Relaxed structures from a DFT study of the gas-phase insertion WOCl4 + SiF2 → WO(SiClF2)Cl3

They can include metastable forms and fragments. Learned potentials proposed many of the starting structures.

A free molecule (4 Cl, 2 F, 1 O, 1 Si and 1 W atoms, singlet), relaxed in ωB97X-D3(BJ):
9
pbc="F F F"
W 0.592 1.074 0.114
Cl -1.577 1.659 -0.2
Cl 1.345 2.532 -1.471
Cl 2.235 -0.432 -0.307
F 0.166 -2.347 0.856
Si -0.632 -1.161 0.167
F -2.033 -1.144 0.91
Cl -0.931 -1.618 -1.79
O 0.836 1.437 1.722

The reactants' complex (4 Cl, 2 F, 1 O, 1 Si and 1 W atoms, singlet), relaxed in ωB97X-D3(BJ):
9
pbc="F F F"
W 0.182 -0.135 1.048
Cl 2.395 -0.475 1.309
Cl -1.896 0.38 -0.031
Cl 0.469 2.134 1.092
Cl -0.122 -2.221 0.204
O -0.38 -0.367 2.591
F 0.762 0.264 -1.2
Si -0.488 0.906 -2.169
F -0.921 -0.486 -2.845
